Relaxed structures: amorphous Ge33S67

A learned potential made each cell by melting and quenching, and set its density. DFT then relaxed only the atoms.

A cell of the glass (Ge26S53), relaxed in r2SCAN-D3:
79
Lattice="13.3882 0 0 0 13.3882 0 0 0 13.3882" pbc="T T T"
Ge 12.935 7.425 0.044
S 12.824 5.31 0.835
Ge 3.037 7.89 0.816
S 3.296 2.616 0.906
S 0.974 8.776 1.138
S 10.729 9.684 1.256
Ge 8.574 10.247 1.272
Ge 13.365 12.899 1.383
S 6.152 4.726 1.46
S 2.159 12.466 1.576
S 10.084 1.493 1.771
S 7.121 8.642 1.819
S 0.05 1.675 1.917
Ge 2.193 1.214 2.232
S 9.633 6.224 2.343
Ge 4.898 3.085 2.354
S 5.891 1.099 2.748
Ge 11.725 5.588 2.735
S 3.917 7.627 2.876
S 8.521 11.702 2.982
S 12.228 11.889 3.025
Ge 10.317 13.045 3.056
Ge 5.32 5.883 3.173
Ge 10.146 2.527 3.763
S 12.788 7.261 3.779
S 11.927 3.859 4.115
S 4.218 4.229 4.157
Ge 8.768 5.741 4.329
S 2.65 1.546 4.402
S 8.314 3.577 4.443
Ge 4.68 0.594 4.557
S 6.811 6.799 4.636
S 4.234 11.787 4.706
S 10.241 0.706 5.033
Ge 11.907 7.066 5.779
S 6.129 1.25 6.093
S 9.779 6.661 6.167
S 12.587 9.165 6.625
Ge 3.208 11.768 6.688
S 1.552 6.394 6.84
Ge 1.237 8.555 6.858
S 3.165 9.465 6.872
S 1.177 12.609 6.865
S 13.032 5.7 7.154
S 7.103 4.39 7.338
Ge 5.341 5.934 7.28
S 3.192 2.1 7.807
Ge 5.065 0.921 8.01
S 9.659 2.031 8.304
S 13.236 2.193 8.284
S 6.357 7.827 8.405
S 4.586 12.153 8.387
Ge 1.55 0.767 8.504
S 8.341 11.996 9.005
Ge 6.653 3.763 9.369
Ge 9.684 0.077 9.564
S 11.819 12.577 9.555
S 4.788 4.99 9.744
S 6.216 1.605 9.773
S 1.761 4.435 10.087
Ge 13.184 3.353 10.21
Ge 5.329 7.148 10.178
S 3.194 7.887 10.161
Ge 9.755 3.009 10.265
S 11.363 4.601 10.273
S 1.81 13.141 10.456
S 8.094 4.371 10.917
Ge 13.061 0.042 11.156
Ge 1.981 6.343 11.229
S 0.004 7.342 11.272
S 9.634 1.219 11.549
S 13.061 2.096 12.013
S 6.504 7.213 12.079
S 7.585 10.805 12.72
S 12.478 12.14 12.894
S 10.878 8.273 13.119
S 2.935 5.91 13.203
Ge 6.208 9.103 13.224
S 4.051 9.673 13.28

A cell of the glass (Ge26S53), relaxed in r2SCAN-D3:
79
Lattice="13.3882 0 0 0 13.3882 0 0 0 13.3882" pbc="T T T"
S 3.486 5.992 0.301
Ge 8.457 8.314 0.28
Ge 3.682 0.752 0.434
S 8.292 10.55 0.351
Ge 10.432 1.754 0.551
S 5.74 13.286 0.628
Ge 6.98 1.743 0.699
Ge 2.955 10.805 0.769
Ge 4.546 4.242 1.051
Ge 7.836 5.424 1.145
S 10.616 3.885 1.243
Ge 5.052 7.377 1.427
S 2.23 12.752 1.467
S 3.298 2.523 1.768
Ge 12.813 4.044 1.784
S 1.851 9.163 1.764
S 10.42 13.38 1.936
S 8.937 7.31 2.147
S 5.802 5.268 2.619
S 13.096 6.108 2.737
S 7.667 2.272 2.804
S 13.1 2.229 3.029
S 0.657 10.115 3.134
Ge 9.013 0.596 3.542
S 1.482 6.092 3.774
S 7.838 12.144 4.134
S 4.236 10.968 4.228
S 10.248 4.577 4.48
S 4.649 1.246 4.646
Ge 11.606 2.8 4.609
Ge 2.127 10.453 4.812
S 10.27 1.138 5.309
S 7.575 6.754 5.38
Ge 3.892 12.739 5.587
S 1.664 12.451 5.705
Ge 0.92 6.948 5.839
S 4.199 4.681 5.94
S 12.129 7.333 5.945
S 12.989 3.583 6.176
Ge 11.46 5.218 6.23
S 2.178 8.768 6.289
Ge 5.035 2.638 6.362
Ge 7.964 11.719 6.35
Ge 6.239 5.402 6.573
S 7.135 3.364 6.7
S 6.535 10.033 6.748
S 10.11 11.4 6.805
Ge 7.501 8.07 7.205
S 7.179 13.357 7.653
S 1.501 5.824 7.773
Ge 4.944 13.053 7.824
S 10.391 4.894 8.144
S 4.209 1.748 8.233
S 6.06 6.779 8.333
S 9.396 8.154 8.358
Ge 10.046 10.259 8.712
S 1.245 13.239 8.833
S 0.235 6.705 9.123
S 12.151 9.778 9.297
Ge 12.145 5.023 9.519
S 4.465 11.754 9.583
S 12.85 0.015 9.824
S 0.096 3.246 9.831
S 8.937 11.409 10.247
Ge 2.62 12.64 10.499
Ge 12.787 11.365 10.752
S 1.511 10.892 11.39
S 11.143 4.981 11.501
S 2.946 1.119 11.729
Ge 12.634 3.361 11.884
S 9.955 8.205 11.997
Ge 9.751 10.404 12.073
S 12.032 1.303 12.5
S 8.648 1.502 12.648
S 11.683 11.34 12.679
S 5.96 3.384 12.95
S 6.708 7.068 12.993
S 4.558 10.261 13.005
S 0.726 4.077 13.375

A cell of the glass (Ge26S53), relaxed in r2SCAN-D3:
79
Lattice="13.3882 0 0 0 13.3882 0 0 0 13.3882" pbc="T T T"
S 13.291 10.181 0.093
Ge 3.857 9.217 0.182
S 6.093 9.165 0.161
S 11.353 13.187 0.375
S 1.843 3.715 0.718
Ge 0.036 12.349 0.661
S 2.824 1.96 1.101
S 2.829 7.458 1.175
S 9.702 4.798 1.447
Ge 10.847 6.741 1.593
S 9.843 8.772 1.729
S 3.403 10.694 1.799
S 8.212 13.078 2.129
Ge 10.428 13.096 2.37
Ge 2.447 8.934 2.799
S 0.658 12.723 2.773
S 12.546 6.118 2.903
Ge 1.761 1.276 2.978
S 0.313 9.533 3.313
Ge 8.629 4.641 3.361
S 7.165 3.001 3.52
S 10.592 1.57 3.594
Ge 9.703 9.808 3.708
Ge 8.408 1.136 3.828
S 0.502 2.887 3.811
S 7.616 6.611 3.769
S 11.097 11.51 3.849
Ge 12.798 7.78 4.298
S 7.634 10.095 4.421
S 3.142 1.018 4.709
S 3.508 8.469 4.692
S 3.594 4.737 4.82
S 10.132 4.732 5.031
Ge 2.262 3.031 5.217
S 10.71 8.433 5.276
Ge 9.111 6.633 5.387
S 7.941 0.414 5.864
S 0.441 7.133 6.122
Ge 1.952 8.865 6.233
Ge 7.469 11.588 6.167
S 0.974 10.838 6.365
S 5.354 11.31 6.538
Ge 2.706 5.562 6.784
S 1.573 3.567 7.224
S 8.092 6.956 7.284
S 8.923 10.993 7.777
S 10.425 3.926 7.999
S 2.924 8.808 8.2
Ge 5.195 12.908 8.322
Ge 1.876 10.811 8.433
S 4.445 4.742 8.721
Ge 9.099 5.554 8.717
S 2.923 12.636 8.955
S 9.126 1.213 9.365
S 10.373 6.982 9.837
Ge 8.071 11.418 9.837
S 12.659 1.81 9.912
Ge 10.651 2.758 9.895
S 7.577 4.46 9.883
S 6.061 7.982 9.864
S 0.141 10.562 9.853
S 5.925 11.447 10.079
Ge 5.815 5.794 10.177
Ge 3.159 4.422 10.539
S 1.094 5.242 10.47
S 9.257 13.093 10.803
S 2.659 2.304 10.88
Ge 0.595 3.132 11.127
S 8.89 9.902 11.305
S 3.095 9.665 11.547
Ge 7.227 8.488 11.712
Ge 10.032 6.029 11.779
Ge 1.188 10.812 11.784
S 10.411 3.785 11.867
S 4.628 5.295 11.999
S 1.436 12.951 12.438
S 8.058 6.633 12.696
S 11.709 6.905 12.957
S 0.019 3.229 13.309

A cell of the glass (Ge27S54), relaxed in r2SCAN-D3:
81
Lattice="13.4989 0 0 0 13.4989 0 0 0 13.4989" pbc="T T T"
S 2.313 2.739 0.059
S 8.086 6.939 0.138
Ge 2.186 9.666 0.259
S 4.299 12.819 0.561
S 10.37 1.444 0.809
Ge 13.355 4.797 0.906
Ge 3.622 4.201 1.181
Ge 9.924 6.35 1.242
Ge 3.449 1.273 1.304
S 5.096 2.669 1.896
Ge 9.419 10.004 2.019
S 7.398 13.316 2.012
S 9.117 4.648 2.443
S 10.687 8.21 2.375
S 2.291 10.145 2.442
Ge 9.571 0.161 2.456
Ge 10.613 2.966 2.452
Ge 3.361 12.096 2.453
S 2.1 0.392 2.847
S 12.661 3.711 2.782
S 2.66 5.156 2.915
S 7.215 9.852 2.901
S 10.608 11.688 2.882
Ge 6.809 12.013 3.698
S 4.619 7.631 3.884
S 9.984 1.591 4.117
Ge 4.726 5.277 4.099
S 4.695 12.017 4.272
Ge 6.536 8.315 4.623
S 8.027 6.706 4.695
S 7.956 12.634 5.495
S 9.891 9.703 5.626
S 11.508 6.821 5.718
Ge 9.488 7.6 6.151
S 6.186 2.425 6.446
S 6.229 9.546 6.422
S 0.372 4.435 6.502
S 1.416 7.959 6.536
Ge 8.133 10.681 6.545
S 3.697 4.853 6.562
S 10.365 3.587 7.021
S 2.063 11.239 7.084
Ge 11.87 5.184 7.17
Ge 1.8 5.918 7.31
S 5.203 6.052 7.393
Ge 5.162 1.307 7.87
S 5.432 12.529 7.946
S 2.877 1.194 7.963
S 8.498 7.158 8.093
S 8.858 0.983 8.185
Ge 2.022 9.328 8.197
Ge 3.285 12.573 8.407
S 8.619 10.997 8.685
S 4.019 8.861 9.028
Ge 10.451 3.73 9.267
S 5.329 5.59 9.362
S 11.706 5.593 9.354
S 11.595 12.171 9.375
S 1.733 5.894 9.534
Ge 8.682 8.9 9.46
Ge 10.309 0.454 9.832
S 0.541 9.322 9.877
S 13.445 12.984 9.88
Ge 7.759 1.804 9.977
S 5.593 1.845 10.087
Ge 3.637 6.936 10.079
S 11.737 2.148 10.153
S 8.487 3.935 10.252
S 3.134 12.025 10.574
Ge 1.071 11.291 10.789
S 10.336 8.587 10.933
S 6.979 8.825 10.921
S 8.74 0.383 11.429
Ge 8.648 8.675 12.379
Ge 3.524 7.272 12.542
S 4.236 9.379 12.919
S 0.733 11.165 12.997
S 4.775 5.575 13.332
S 11.545 5.775 13.376
S 1.489 7.552 13.433
S 8.883 10.605 13.47

A cell of the glass (Ge26S53), relaxed in r2SCAN-D3:
79
Lattice="13.3882 0 0 0 13.3882 0 0 0 13.3882" pbc="T T T"
S 3.817 1.862 0.29
Ge 5.586 3.08 0.88
S 7.637 2.219 0.993
S 2.359 3.17 0.962
Ge 7.447 10.093 1.134
Ge 0.683 7.246 1.6
S 5.344 9.622 1.641
S 13.099 5.246 1.665
S 9.095 8.785 1.884
S 12.973 9.235 2.087
S 7.614 12.052 2.204
Ge 2.132 9.879 2.428
S 3.935 12.903 2.834
S 10.625 3.44 2.87
S 2.394 7.478 2.869
Ge 5.607 11.44 2.928
S 4.964 3.27 3.106
Ge 2.328 3.599 3.295
Ge 12.016 4.989 3.597
S 7.503 5.516 3.696
S 1.241 1.55 3.976
S 10.966 6.875 4.114
Ge 6.665 3.634 4.54
S 7.919 1.768 4.56
S 1.642 10.648 4.574
Ge 3.424 11.919 4.778
Ge 9.919 2.71 4.852
S 5.379 10.831 5.049
Ge 9.161 6.006 5.115
S 13.213 4.541 5.419
S 11.355 1.207 5.626
Ge 13.335 2.308 5.573
S 8.391 7.675 6.323
S 3.234 0.041 6.43
S 9.662 4.279 6.391
S 5.783 3.562 6.6
S 4.293 5.009 6.612
S 11.125 9.919 6.621
S 13.217 12.42 7.15
S 3.076 10.079 7.506
Ge 10.156 8.178 7.611
S 0.777 2.414 7.737
S 11.674 6.529 7.852
Ge 3.777 12.082 8.108
Ge 11.9 11.084 8.332
Ge 0.339 0.492 8.691
Ge 4.32 5.92 8.683
S 2.327 6.935 8.726
S 9.932 2.164 8.989
S 5.69 12.204 9.084
S 5.573 7.714 9.207
Ge 3.59 8.715 9.176
S 10.045 11.954 9.162
S 8.291 5.222 9.444
S 9.261 8.671 9.57
S 13.281 9.752 9.564
S 2.224 12.896 9.777
S 11.834 6.338 9.899
S 4.37 4.181 10.09
Ge 10.504 0.477 10.227
Ge 9.671 6.624 10.382
Ge 5.106 0.625 10.584
S 12.719 0.509 10.657
Ge 1.395 10.923 10.705
S 6.973 2.315 10.832
Ge 9.129 3.481 10.762
S 3.221 9.731 11.115
S 3.976 5.027 11.932
S 7.782 9.857 12.339
S 9.769 0.33 12.351
S 11.117 10.064 12.372
S 6.036 12.906 12.446
Ge 7.624 1.025 12.481
S 9.648 6.539 12.614
S 0.689 7.618 12.759
S 0.811 11.423 12.793
S 5.635 5.076 13.127
Ge 9.527 8.685 13.096
Ge 13.055 9.533 13.232

A cell of the glass (Ge26S53), relaxed in r2SCAN-D3:
79
Lattice="13.3882 0 0 0 13.3882 0 0 0 13.3882" pbc="T T T"
S 4.043 10.476 0.067
Ge 6.475 4.002 0.235
S 7.287 12.351 0.338
S 9.1 5.861 0.472
S 12.716 6.393 0.54
S 0.248 2.678 0.765
S 5.085 5.665 0.882
S 10.255 9.544 0.918
Ge 3.263 4.442 0.955
S 7.053 8.787 1.163
S 12.307 9.682 1.182
Ge 5.955 10.762 1.166
Ge 5.497 1.421 1.314
Ge 13.34 4.719 1.842
S 3.425 2.483 1.868
S 7.299 2.957 1.942
S 1.912 5.541 2.418
Ge 12.262 1.779 2.743
S 4.949 11.334 3.079
Ge 7.674 8.652 3.29
S 12.022 4.066 3.426
S 9.432 7.315 3.58
S 0.961 1.124 3.796
S 8.385 10.626 4.068
S 5.841 7.82 4.262
S 11.624 11.922 4.444
Ge 6.459 11.492 4.707
S 9.696 1.869 4.876
Ge 0.073 13.06 5.1
S 6.526 0.265 5.191
S 7.269 4.835 5.25
Ge 8.778 6.436 5.539
S 1.69 11.534 5.589
S 2.377 7.362 5.771
S 0.415 7.948 5.978
Ge 8.885 3.566 6.113
Ge 8.437 0.676 6.285
Ge 6.204 8.493 6.338
S 10.364 5.194 6.5
S 5.648 10.608 6.615
Ge 11.278 12.083 6.636
Ge 0.656 10.007 6.787
S 8.295 8.084 6.975
S 12.594 0.416 7.053
S 9.161 12.183 7.266
S 5.195 7.059 7.746
S 12.023 10.215 7.672
S 8.105 2.296 7.782
Ge 3.003 7.347 7.91
S 2.517 9.612 8.311
S 1.986 5.965 9.245
S 0.784 12.062 9.727
S 5.373 4.746 10.206
S 5.778 11.593 10.248
Ge 6.345 6.864 10.405
Ge 2.1 10.428 10.446
S 8.786 0.021 10.7
S 0.081 1.812 10.728
Ge 3.55 5.733 10.936
S 10.927 7.44 11.101
S 8.137 9.601 11.22
S 11.22 4.12 11.325
S 4.356 7.746 11.334
S 11.341 10.976 11.297
Ge 1.192 0.038 11.432
Ge 4 11.611 11.543
S 3.373 0.376 11.619
Ge 7.561 11.732 11.612
S 1.055 9.098 11.871
Ge 10.144 9.279 12.083
S 8.922 1.371 12.236
S 2.261 4.533 12.285
S 7.867 5.264 12.3
Ge 12.167 2.447 12.425
S 5.611 2.358 12.498
Ge 10.982 5.865 12.692
Ge 13.01 10.646 12.679
S 10.661 1 13.271
S 0.542 12.541 13.375
